Relaxed structures from a DFT study of these cases:
- an O vacancy with added 2 F near the interface of amorphous Al2O3 on amorphous InGaZn4O7
- an O vacancy near the interface of amorphous Al2O3 on amorphous InGaZn4O7

They can include metastable forms and reference structures, such as a clean host or a free molecule. Learned potentials proposed many of the starting structures, and made any amorphous part.

A periodic cell (Al52F2Ga11In11O154Zn44, charge +1, net moment 1 μB), relaxed in r2SCAN:
274
Lattice="11 0 0 0 11 0 0 0 25.5228" pbc="T T T"
O 2.175 0.321 0.032
Al 3.615 1.354 0.063
Zn 3.561 4.392 0.053
Zn 0.55 1.333 0.202
O 5.511 3.893 0.18
O 8.558 7.76 0.182
Al 10.678 4.583 0.358
Zn 2.261 6.957 0.37
Zn 10.518 7.911 0.435
Zn 5.088 8.641 0.386
Ga 6.64 0.506 0.515
O 6.997 9.734 0.591
In 7.558 5.824 0.666
O 3.209 8.841 0.802
Zn 8.616 2.311 1.425
O 6.012 7.205 1.448
O 2.992 5.599 1.456
O 3.956 1.871 1.723
O 10.423 1.56 1.842
O 6.873 1.366 2.127
O 7.76 3.991 2.072
O 0.87 7.608 2.106
In 7.751 8.462 2.127
O 10.85 4.475 2.153
In 5.705 3.198 2.276
Zn 4.464 6.515 2.39
Zn 1.351 5.708 2.589
O 8.7 6.614 2.587
Zn 2.368 8.887 2.63
Zn 10.715 10.898 2.791
O 9.545 9.366 2.974
Ga 3.051 0.95 3.062
O 1.674 10.671 3.068
Zn 0.327 2.778 3.174
O 4.871 4.875 3.342
Zn 10.48 7.671 3.531
In 8.943 4.822 3.645
O 3.803 7.904 3.64
O 6.961 9.595 3.674
O 2.154 2.422 3.826
O 4.401 10.978 3.845
Zn 6.318 0.618 3.853
O 5.502 2.498 4.385
Zn 5.277 8.942 4.442
O 1.954 5.471 4.461
Ga 8.666 10.015 4.618
O 10.194 3.363 4.723
In 3.42 3.846 4.663
O 10.296 0.169 4.803
Zn 5.732 5.757 4.851
O 0.937 8.376 4.869
O 9.953 6.309 5.058
Zn 2.619 7.308 5.096
Zn 1.058 10.331 5.157
O 7.559 5.018 5.282
O 7.692 0.447 5.376
O 6.343 7.384 5.607
Zn 4.304 0.521 5.713
In 0.38 4.825 5.755
O 8.915 8.646 5.83
Zn 9.442 1.577 5.918
Ga 8.127 6.86 5.931
O 4.649 4.639 6.104
O 2.449 0.228 6.197
In 6.458 3.235 6.162
O 5.097 9.762 6.205
In 10.757 7.957 6.605
O 1.834 3.578 6.666
O 3.3 7.751 6.86
Zn 6.67 10.793 6.92
O 5.414 1.451 7.044
Zn 1.527 1.651 7.01
O 8.204 2.476 7.15
Zn 5.367 8.182 7.281
O 0.596 6.171 7.43
Zn 2.788 9.607 7.443
O 0.778 9.48 7.516
O 10.711 1.489 7.587
O 8.726 6.865 7.75
Zn 4.673 5.094 7.979
O 6.265 4.044 8.209
Zn 2.361 6.791 8.227
O 6.733 9.532 8.409
Ga 1.982 3.828 8.527
O 5.569 6.741 8.535
Zn 4.242 1.196 8.576
Zn 9.732 2.869 8.561
Zn 0.045 10.852 8.64
Zn 7.017 2.345 8.778
O 2.564 2.109 8.892
Zn 7.297 5.613 8.858
Zn 10.246 5.707 8.912
O 3.867 10.297 8.932
O 3.116 5.126 9.131
In 8.377 8.482 9.192
O 0.401 4.007 9.42
O 8.794 4.461 9.35
O 9.501 10.161 9.681
O 2.343 7.746 9.848
O 5.704 1.416 9.909
Zn 5.664 10.211 10.046
O 8.574 2.031 10.073
O 10.39 7.14 10.209
O 1.172 10.979 10.262
O 7.478 7.025 10.389
Zn 5.479 7.25 10.409
In 2.83 9.605 10.702
Ga 8.546 0.369 10.837
In 2.169 1.704 10.996
Ga 1.037 7.261 11.014
Ga 8.44 3.651 11.121
Zn 3.448 5.117 11.239
O 6.621 3.922 11.349
O 4.75 8.823 11.25
O 7.135 10.359 11.295
Ga 5.431 2.49 11.371
Zn 0.433 4.39 11.389
Zn 10.791 10.029 11.4
O 3.725 3.199 11.486
Zn 8.916 6.835 11.689
O 3.505 0.3 11.799
O 9.621 4.919 11.843
O 1.695 5.798 12.029
O 4.907 6.156 11.989
O 1.098 8.785 12.049
O 9.742 0.396 12.224
O 0.726 2.65 12.169
O 9.212 8.608 12.471
Zn 6.45 5.311 12.781
O 8.493 2.638 12.883
Zn 4.673 7.878 13.027
Zn 7.613 9.553 12.978
O 5.706 1.598 13.069
Ga 10.222 1.93 13.185
Al 4.191 0.546 13.382
Zn 10.723 8.322 13.507
O 8.011 6.186 13.621
Zn 9.625 5.151 13.807
O 2.933 7.649 13.935
Zn 4.321 3.332 14.043
Ga 7.127 2.415 14.092
Al 1.999 6.119 14.052
O 6.349 8.299 14.107
O 3.268 1.726 14.194
Zn 1.606 2.678 14.153
O 2.71 4.463 14.219
O 0.172 6.585 14.207
O 6.183 4.062 14.333
O 4.297 9.977 14.275
O 0.353 1.111 14.367
O 10.514 3.614 14.424
O 7.245 10.627 14.595
F 0.913 9.338 14.716
Al 7.586 7.289 14.968
Al 2.874 9.055 15.042
Al 5.824 9.766 15.255
Al 0.481 0.023 15.68
O 7.834 1.894 15.735
O 9.103 7.812 15.789
F 2.307 10.639 15.793
Al 8.194 0.188 15.942
O 9.775 10.407 15.924
O 4.337 5.702 16
O 1.773 6.006 15.979
Al 0.133 6.719 16.037
Al 10.755 3.773 16.139
Al 2.947 4.45 16.148
Al 5.882 4.77 16.067
O 4.564 3.253 16.155
O 6.835 6.364 16.238
O 1.489 3.248 16.267
O 5.319 0.15 16.543
O 10.071 5.41 16.577
O 3.186 8.339 16.621
O 6.418 8.905 16.698
O 7.365 4.134 16.999
O 0.349 8.217 17.043
Al 9.732 8.97 16.958
Al 4.795 1.773 17.086
O 0.55 0.73 17.261
O 9.817 2.9 17.275
Al 3.517 6.511 17.409
Al 7.928 2.498 17.529
Al 1.572 2.059 17.608
Al 8.52 5.351 17.552
O 7.761 0.055 17.691
Al 6.425 7.466 17.805
O 3.23 1.515 17.916
O 3.052 4.744 17.933
Al 1.921 8.618 17.869
Al 6.099 10.262 17.969
O 6.128 2.312 18.19
O 5.029 6.557 18.436
O 7.785 6.611 18.572
O 2.428 7.181 18.662
O 9.465 9.429 18.658
O 2.15 10.074 18.785
O 1.074 3.015 18.979
O 8.749 1.921 19.121
Al 10.161 3.091 19.137
O 9.16 4.595 19.112
O 5.979 8.832 19.071
Al 8.953 0.16 19.238
Al 3.311 0.333 19.236
O 5.071 0.13 19.312
Al 2.504 4.235 19.511
Al 5.727 3.097 19.704
O 3.929 3.113 20.098
O 6.444 4.691 20.05
O 1.115 5.334 20.102
Al 5.184 5.932 20.084
O 0.716 8.426 20.131
Al 9.982 8.506 20.063
Al 8.17 5.634 20.168
O 10.654 0.272 20.273
Al 2.006 6.978 20.363
Al 1.149 10.162 20.418
O 9.332 6.995 20.482
O 7.748 10.808 20.546
O 3.562 5.581 20.648
Al 5.038 8.649 20.571
Al 6.095 0.347 20.848
O 2.441 0.407 20.779
O 10.497 3.045 20.974
O 3.302 8.352 20.984
O 5.9 2.07 21.135
O 5.851 7.16 21.19
Al 0.55 4.375 21.437
O 9.512 9.194 21.647
Al 10.727 1.442 21.688
O 5.295 9.991 21.662
Al 4.261 2.635 21.841
O 8.356 5.554 22.041
O 2.169 3.777 22.056
O 1.83 6.663 22.165
Al 9.024 7.301 22.205
Al 8.392 10.489 22.227
O 0.941 10.073 22.358
O 9.222 1.13 22.535
Al 3.278 5.342 22.524
Al 2.346 0.319 22.576
O 3.954 1.153 22.764
O 4.707 4.085 22.82
Al 2.97 8.084 22.765
O 1.064 1.617 22.942
O 6.829 0.328 23.005
O 10.778 4.83 22.983
O 7.625 7.942 23.016
Al 5.969 7.223 23.09
O 4.206 6.837 23.168
O 10.43 7.506 23.296
O 7.543 3.382 23.41
Al 8.947 4.584 23.352
Al 10.608 9.324 23.383
Al 5.066 10.578 23.39
O 3.248 9.86 23.503
Al 7.89 1.663 23.562
Al 0.811 6.366 23.676
Al 1.642 3.266 23.782
O 8.955 9.954 23.901
Al 6.031 4.22 24.008
O 2.278 5.098 24.108
O 5.747 8.876 24.103
O 6.523 5.885 24.223
O 1.937 7.876 24.25
Al 7.694 8.896 24.562
O 3.017 2.736 24.77
Al 2.118 9.578 25.034
O 5.043 0.424 25.093
O 0.389 3.162 25.116
O 9.068 4.737 25.139
O 0.292 9.556 25.099
O 8.017 1.479 25.288
O 0.341 6.152 25.448

A periodic cell (Al52F2Ga11In11O154Zn44, charge +2), relaxed in r2SCAN:
274
Lattice="11 0 0 0 11 0 0 0 25.5228" pbc="T T T"
O 2.18 0.317 0.053
Al 3.619 1.351 0.067
Zn 3.566 4.385 0.056
Zn 0.553 1.333 0.193
O 5.514 3.893 0.182
O 8.562 7.763 0.192
Zn 2.291 6.935 0.337
Al 10.682 4.586 0.36
Zn 10.528 7.911 0.429
Zn 5.095 8.644 0.387
Ga 6.647 0.509 0.508
O 6.999 9.736 0.597
In 7.558 5.831 0.66
O 3.213 8.83 0.8
Zn 8.621 2.32 1.414
O 2.997 5.598 1.462
O 6.02 7.211 1.466
O 3.963 1.87 1.73
O 10.426 1.566 1.842
O 6.882 1.369 2.123
O 7.763 4.004 2.069
O 0.863 7.615 2.116
In 7.755 8.473 2.131
O 10.847 4.481 2.161
In 5.713 3.2 2.269
Zn 4.469 6.511 2.393
Zn 1.349 5.722 2.581
O 8.712 6.637 2.619
Zn 2.368 8.879 2.616
Zn 10.715 10.903 2.777
O 9.546 9.378 2.99
Ga 3.051 0.952 3.06
O 1.677 10.667 3.074
Zn 0.324 2.783 3.175
O 4.866 4.866 3.352
Zn 10.47 7.664 3.526
In 8.943 4.826 3.644
O 3.806 7.904 3.646
O 6.966 9.62 3.688
Zn 6.325 0.62 3.845
O 2.152 2.417 3.835
O 4.402 10.982 3.859
O 5.541 2.481 4.376
Zn 5.284 8.937 4.434
O 1.946 5.484 4.466
Ga 8.681 10.018 4.629
O 10.188 3.362 4.733
In 3.399 3.861 4.66
O 10.305 0.178 4.809
Zn 5.732 5.753 4.853
O 0.937 8.382 4.879
O 9.947 6.317 5.08
Zn 2.618 7.319 5.099
Zn 1.078 10.338 5.123
O 7.556 5.017 5.285
O 7.712 0.459 5.392
O 6.339 7.383 5.612
Zn 4.301 0.513 5.722
In 0.373 4.83 5.759
Zn 9.444 1.574 5.926
Ga 8.129 6.859 5.933
O 8.907 8.657 5.855
In 6.461 3.231 6.148
O 4.651 4.616 6.103
O 2.447 0.214 6.209
O 5.117 9.76 6.2
In 10.757 7.963 6.606
O 1.828 3.576 6.663
O 3.313 7.763 6.871
Zn 6.678 10.791 6.924
O 5.415 1.443 7.047
Zn 1.523 1.649 7
O 8.202 2.47 7.156
Zn 5.364 8.185 7.284
O 0.599 6.177 7.435
Zn 2.761 9.604 7.468
O 10.703 1.488 7.581
O 0.775 9.459 7.56
O 8.713 6.857 7.758
Zn 4.673 5.079 7.975
O 6.279 4.042 8.2
Zn 2.36 6.79 8.229
O 6.711 9.516 8.411
Ga 1.98 3.824 8.524
O 5.571 6.729 8.526
Zn 4.236 1.197 8.579
Zn 9.746 2.87 8.577
Zn 0.036 10.854 8.644
Zn 7.016 2.341 8.777
O 2.554 2.1 8.886
Zn 7.299 5.611 8.857
Zn 10.246 5.71 8.909
O 3.864 10.294 8.943
O 3.119 5.12 9.123
In 8.376 8.476 9.194
O 0.397 4.005 9.416
O 8.793 4.463 9.352
O 9.486 10.165 9.674
O 5.704 1.416 9.907
O 2.354 7.734 9.858
Zn 5.652 10.207 10.049
O 8.568 2.032 10.069
O 10.382 7.142 10.209
O 1.161 10.977 10.268
O 7.47 7.02 10.387
Zn 5.469 7.241 10.405
In 2.816 9.598 10.716
Ga 8.536 0.37 10.832
In 2.165 1.702 10.998
Ga 1.031 7.257 11.012
Ga 8.431 3.648 11.127
Zn 3.44 5.114 11.24
O 4.751 8.819 11.245
O 6.612 3.925 11.342
O 7.128 10.346 11.284
Ga 5.425 2.491 11.373
Zn 0.428 4.386 11.389
Zn 10.776 10.024 11.403
O 3.718 3.196 11.47
Zn 8.908 6.831 11.691
O 3.506 0.295 11.796
O 9.616 4.916 11.84
O 1.69 5.794 12.024
O 4.902 6.159 11.983
O 1.091 8.784 12.044
O 9.726 0.392 12.222
O 0.717 2.645 12.163
O 9.211 8.615 12.457
Zn 6.446 5.309 12.781
O 8.487 2.635 12.878
Zn 4.676 7.876 13.035
Zn 7.612 9.556 12.979
O 5.701 1.598 13.067
Ga 10.216 1.928 13.183
Al 4.189 0.542 13.382
Zn 10.71 8.323 13.512
O 8.011 6.19 13.612
Zn 9.624 5.148 13.807
O 2.931 7.646 13.928
Al 1.992 6.117 14.046
Ga 7.124 2.412 14.094
Zn 4.321 3.328 14.055
O 6.352 8.303 14.101
O 3.262 1.726 14.186
Zn 1.599 2.677 14.152
O 2.708 4.46 14.21
O 0.165 6.582 14.196
O 6.181 4.062 14.332
O 4.296 9.973 14.274
O 0.354 1.102 14.355
O 10.513 3.607 14.419
O 7.242 10.635 14.588
F 0.912 9.334 14.71
Al 7.585 7.29 14.967
Al 2.871 9.05 15.042
Al 5.825 9.77 15.257
Al 0.478 0.019 15.677
O 7.838 1.896 15.732
O 9.112 7.806 15.778
F 2.303 10.636 15.791
Al 8.194 0.189 15.94
O 9.773 10.402 15.917
O 4.33 5.697 15.998
O 1.76 5.999 15.966
Al 0.121 6.72 16.03
Al 10.757 3.77 16.136
Al 2.934 4.455 16.141
Al 5.884 4.772 16.069
O 4.559 3.252 16.155
O 6.818 6.369 16.227
O 1.49 3.243 16.262
O 5.321 0.149 16.541
O 10.069 5.403 16.569
O 3.183 8.332 16.62
O 6.437 8.91 16.694
O 7.37 4.136 16.996
O 0.346 8.214 17.038
Al 9.729 8.967 16.957
Al 4.795 1.771 17.09
O 0.543 0.736 17.254
O 9.818 2.9 17.276
Al 3.524 6.519 17.409
Al 7.924 2.494 17.531
Al 1.574 2.058 17.609
Al 8.531 5.341 17.56
O 7.762 0.067 17.69
Al 6.429 7.466 17.802
O 3.23 1.514 17.915
O 3.043 4.749 17.928
Al 1.914 8.615 17.87
Al 6.105 10.265 17.971
O 6.127 2.318 18.188
O 5.034 6.549 18.43
O 7.792 6.61 18.561
O 2.432 7.18 18.662
O 9.462 9.43 18.654
O 2.147 10.078 18.776
O 1.077 3.017 18.976
O 8.753 1.924 19.121
Al 10.167 3.091 19.145
O 9.167 4.594 19.116
O 5.971 8.829 19.064
Al 8.957 0.161 19.24
Al 3.314 0.331 19.236
O 5.075 0.133 19.311
Al 2.506 4.236 19.518
Al 5.732 3.101 19.706
O 6.45 4.694 20.049
O 3.933 3.118 20.095
O 1.117 5.333 20.102
Al 5.188 5.933 20.085
O 0.716 8.427 20.12
Al 9.98 8.507 20.06
Al 8.172 5.634 20.171
O 10.655 0.274 20.27
Al 2.005 6.978 20.364
Al 1.147 10.163 20.417
O 9.329 6.997 20.48
O 7.749 10.807 20.544
O 3.564 5.583 20.646
Al 5.038 8.651 20.57
O 2.442 0.406 20.776
Al 6.097 0.35 20.853
O 10.504 3.045 20.977
O 3.3 8.355 20.98
O 5.901 2.074 21.135
O 5.853 7.164 21.189
Al 0.553 4.377 21.441
O 9.514 9.194 21.646
Al 10.731 1.44 21.691
O 5.295 9.992 21.662
Al 4.262 2.639 21.841
O 8.36 5.555 22.043
O 2.173 3.78 22.059
O 1.83 6.663 22.165
Al 9.025 7.303 22.205
Al 8.393 10.49 22.227
O 0.942 10.073 22.355
O 9.223 1.129 22.533
Al 3.282 5.346 22.525
Al 2.349 0.319 22.573
O 3.956 1.155 22.762
O 4.709 4.089 22.821
Al 2.968 8.09 22.762
O 1.068 1.615 22.947
O 6.829 0.331 23.001
O 10.782 4.832 22.987
O 7.627 7.94 23.02
Al 5.969 7.228 23.091
O 4.206 6.844 23.167
O 10.429 7.508 23.299
O 7.546 3.386 23.412
Al 8.951 4.585 23.354
Al 10.61 9.327 23.382
Al 5.067 10.581 23.39
O 3.248 9.864 23.505
Al 7.892 1.666 23.557
Al 0.808 6.367 23.674
Al 1.645 3.266 23.785
O 8.956 9.955 23.901
Al 6.033 4.222 24.008
O 2.285 5.102 24.114
O 5.752 8.88 24.106
O 6.519 5.889 24.229
O 1.934 7.881 24.247
Al 7.698 8.896 24.563
O 3.017 2.732 24.775
Al 2.12 9.578 25.036
O 5.047 0.425 25.094
O 0.392 3.165 25.12
O 9.071 4.742 25.142
O 0.294 9.562 25.1
O 8.023 1.481 25.284
O 0.351 6.153 25.452

A periodic cell (Al52F2Ga11In11O154Zn44), relaxed in r2SCAN:
274
Lattice="11 0 0 0 11 0 0 0 25.5228" pbc="T T T"
O 2.176 0.333 0.002
Zn 3.563 4.405 0.05
Al 3.62 1.362 0.055
Zn 0.553 1.338 0.212
O 5.516 3.904 0.175
O 8.558 7.762 0.172
Al 10.681 4.587 0.351
Zn 2.244 6.983 0.39
Zn 10.513 7.916 0.441
Zn 5.086 8.645 0.382
Ga 6.641 0.509 0.516
O 6.998 9.738 0.584
In 7.559 5.822 0.667
O 3.208 8.857 0.799
Zn 8.619 2.308 1.431
O 2.989 5.609 1.447
O 6.008 7.205 1.431
O 3.955 1.88 1.712
O 10.424 1.56 1.841
O 6.873 1.37 2.125
O 7.761 3.988 2.07
O 10.852 4.477 2.142
O 0.873 7.612 2.094
In 7.747 8.459 2.123
In 5.703 3.202 2.279
Zn 4.462 6.525 2.389
Zn 1.35 5.707 2.587
O 8.693 6.606 2.566
Zn 2.365 8.906 2.64
Zn 10.728 10.9 2.811
O 9.541 9.371 2.957
O 1.676 10.685 3.046
Ga 3.051 0.956 3.06
Zn 0.336 2.782 3.169
O 4.873 4.884 3.329
Zn 10.483 7.688 3.534
In 8.947 4.824 3.643
O 3.797 7.912 3.628
O 6.952 9.585 3.66
O 2.162 2.438 3.811
O 4.408 10.985 3.822
Zn 6.316 0.623 3.853
O 5.49 2.516 4.386
O 1.954 5.464 4.449
Zn 5.264 8.957 4.452
Ga 8.651 10.018 4.608
O 10.205 3.367 4.71
In 3.433 3.847 4.669
O 10.288 0.168 4.801
Zn 5.739 5.759 4.842
O 0.925 8.377 4.851
O 9.961 6.302 5.041
Zn 2.607 7.302 5.08
Zn 1.02 10.322 5.245
O 7.566 5.02 5.277
O 7.673 0.442 5.359
O 6.357 7.39 5.579
Zn 4.315 0.542 5.695
In 0.385 4.823 5.754
O 8.93 8.639 5.798
Zn 9.447 1.583 5.913
Ga 8.133 6.864 5.921
O 4.651 4.663 6.101
O 2.462 0.258 6.178
In 6.463 3.244 6.176
O 5.061 9.765 6.215
In 10.76 7.948 6.609
O 1.848 3.59 6.668
O 3.271 7.734 6.831
Zn 6.657 10.795 6.913
O 5.419 1.465 7.035
Zn 1.546 1.662 7.024
O 8.223 2.484 7.137
Zn 5.38 8.158 7.258
O 0.595 6.165 7.43
O 0.79 9.523 7.434
Zn 2.864 9.612 7.39
O 10.732 1.496 7.593
O 8.75 6.885 7.737
Zn 4.686 5.117 7.982
O 6.262 4.044 8.207
Zn 2.373 6.799 8.223
O 6.782 9.587 8.415
Zn 9.73 2.872 8.545
Ga 1.992 3.844 8.53
O 5.572 6.759 8.549
Zn 4.256 1.206 8.568
Zn 0.07 10.851 8.63
Zn 7.025 2.353 8.775
O 2.585 2.13 8.9
Zn 7.304 5.621 8.852
Zn 10.254 5.707 8.921
O 3.873 10.314 8.921
O 3.125 5.139 9.14
In 8.379 8.499 9.185
O 8.806 4.463 9.348
O 0.417 4.012 9.43
O 9.537 10.157 9.688
O 2.338 7.768 9.834
O 5.709 1.42 9.911
Zn 5.689 10.224 10.033
O 8.586 2.034 10.071
O 10.411 7.141 10.214
O 1.19 10.988 10.255
O 7.501 7.043 10.394
Zn 5.503 7.271 10.411
In 2.853 9.621 10.684
Ga 8.567 0.37 10.829
In 2.179 1.717 10.994
Ga 1.056 7.271 11.018
Ga 8.457 3.658 11.111
Zn 3.469 5.131 11.229
O 4.758 8.84 11.251
O 7.153 10.375 11.303
Ga 5.446 2.496 11.367
O 6.639 3.926 11.354
Zn 0.45 4.401 11.393
Zn 10.815 10.037 11.397
O 3.743 3.213 11.513
Zn 8.936 6.846 11.687
O 3.506 0.314 11.803
O 9.637 4.925 11.846
O 1.715 5.809 12.034
O 4.921 6.165 11.995
O 1.118 8.793 12.055
O 9.765 0.405 12.216
O 0.742 2.66 12.177
O 9.229 8.611 12.489
Zn 6.464 5.319 12.777
O 8.508 2.644 12.886
Zn 4.682 7.893 13.018
Zn 7.629 9.565 12.975
O 5.717 1.604 13.068
Ga 10.235 1.933 13.184
Al 4.201 0.557 13.381
Zn 10.748 8.329 13.509
O 8.023 6.188 13.624
Zn 9.637 5.155 13.807
O 2.948 7.656 13.938
Zn 4.324 3.349 14.014
Ga 7.136 2.421 14.088
Al 2.017 6.127 14.056
O 6.364 8.312 14.1
O 3.285 1.736 14.201
Zn 1.615 2.674 14.163
O 2.708 4.465 14.228
O 0.191 6.588 14.218
O 6.188 4.067 14.33
O 4.309 9.986 14.27
O 0.361 1.112 14.368
O 10.523 3.622 14.434
O 7.251 10.642 14.593
F 0.93 9.335 14.73
Al 7.594 7.296 14.962
Al 2.881 9.07 15.037
Al 5.834 9.773 15.246
Al 0.484 0.043 15.702
O 7.838 1.904 15.737
O 9.102 7.814 15.797
F 2.325 10.657 15.777
Al 8.203 0.198 15.94
O 9.776 10.407 15.91
O 4.336 5.7 15.995
O 1.798 6.021 15.995
Al 0.155 6.727 16.045
Al 10.762 3.777 16.148
Al 5.886 4.781 16.059
O 4.569 3.258 16.152
Al 2.959 4.439 16.151
O 6.81 6.384 16.218
O 1.494 3.246 16.277
O 5.325 0.158 16.542
O 10.097 5.425 16.593
O 3.194 8.353 16.617
O 6.419 8.915 16.694
O 7.367 4.157 17.001
O 0.356 8.227 17.047
Al 9.739 8.978 16.952
Al 4.798 1.779 17.08
O 0.546 0.723 17.272
O 9.793 2.945 17.282
Al 3.505 6.513 17.393
Al 7.935 2.517 17.522
Al 1.565 2.036 17.61
Al 8.554 5.336 17.568
O 7.768 0.056 17.689
Al 6.426 7.463 17.784
O 3.238 1.521 17.92
O 3.061 4.744 17.935
Al 1.933 8.631 17.863
Al 6.106 10.265 17.962
O 6.134 2.321 18.185
O 5.023 6.568 18.426
O 7.786 6.605 18.556
O 2.424 7.186 18.655
O 9.473 9.436 18.655
O 2.183 10.062 18.806
O 1.077 3.014 18.976
O 8.752 1.925 19.12
Al 10.162 3.094 19.133
O 9.168 4.604 19.14
O 5.988 8.835 19.066
Al 8.963 0.166 19.227
Al 3.323 0.339 19.238
O 5.083 0.135 19.311
Al 2.502 4.231 19.505
Al 5.73 3.103 19.698
O 6.441 4.698 20.048
O 3.934 3.116 20.099
O 1.117 5.336 20.099
Al 5.18 5.939 20.07
O 0.719 8.428 20.138
Al 9.988 8.521 20.063
Al 8.162 5.65 20.168
O 10.664 0.272 20.275
Al 2.01 6.98 20.357
Al 1.165 10.165 20.415
O 9.315 7.018 20.476
O 7.761 10.812 20.544
O 3.562 5.585 20.644
Al 5.045 8.653 20.562
O 2.448 0.42 20.782
Al 6.107 0.35 20.841
O 10.502 3.044 20.973
O 3.311 8.354 20.982
O 5.907 2.074 21.13
O 5.856 7.162 21.181
Al 0.551 4.376 21.432
Al 10.735 1.442 21.686
O 9.523 9.204 21.651
O 5.305 9.995 21.657
Al 4.269 2.637 21.837
O 2.171 3.781 22.049
O 8.36 5.565 22.039
O 1.835 6.668 22.16
Al 9.027 7.311 22.202
Al 8.399 10.496 22.227
O 0.95 10.078 22.36
O 9.229 1.135 22.537
Al 3.28 5.345 22.517
Al 2.352 0.325 22.577
O 3.963 1.156 22.763
O 4.711 4.088 22.815
Al 2.977 8.085 22.761
O 1.071 1.623 22.938
O 6.835 0.333 23.002
O 10.779 4.835 22.977
O 7.626 7.955 23.007
Al 5.973 7.227 23.083
O 4.212 6.837 23.162
Al 8.949 4.591 23.348
O 10.435 7.51 23.288
O 7.547 3.387 23.403
Al 10.614 9.327 23.38
Al 5.072 10.581 23.385
O 3.257 9.861 23.496
Al 7.896 1.668 23.562
Al 0.818 6.371 23.674
Al 1.647 3.271 23.778
O 8.96 9.958 23.901
Al 6.034 4.226 24.003
O 2.278 5.101 24.099
O 5.749 8.879 24.098
O 6.533 5.89 24.211
O 1.945 7.878 24.248
Al 7.695 8.901 24.559
O 3.027 2.747 24.761
Al 2.122 9.583 25.026
O 5.047 0.429 25.087
O 0.395 3.166 25.111
O 9.07 4.738 25.133
O 0.296 9.556 25.095
O 8.017 1.484 25.288
O 0.339 6.157 25.44
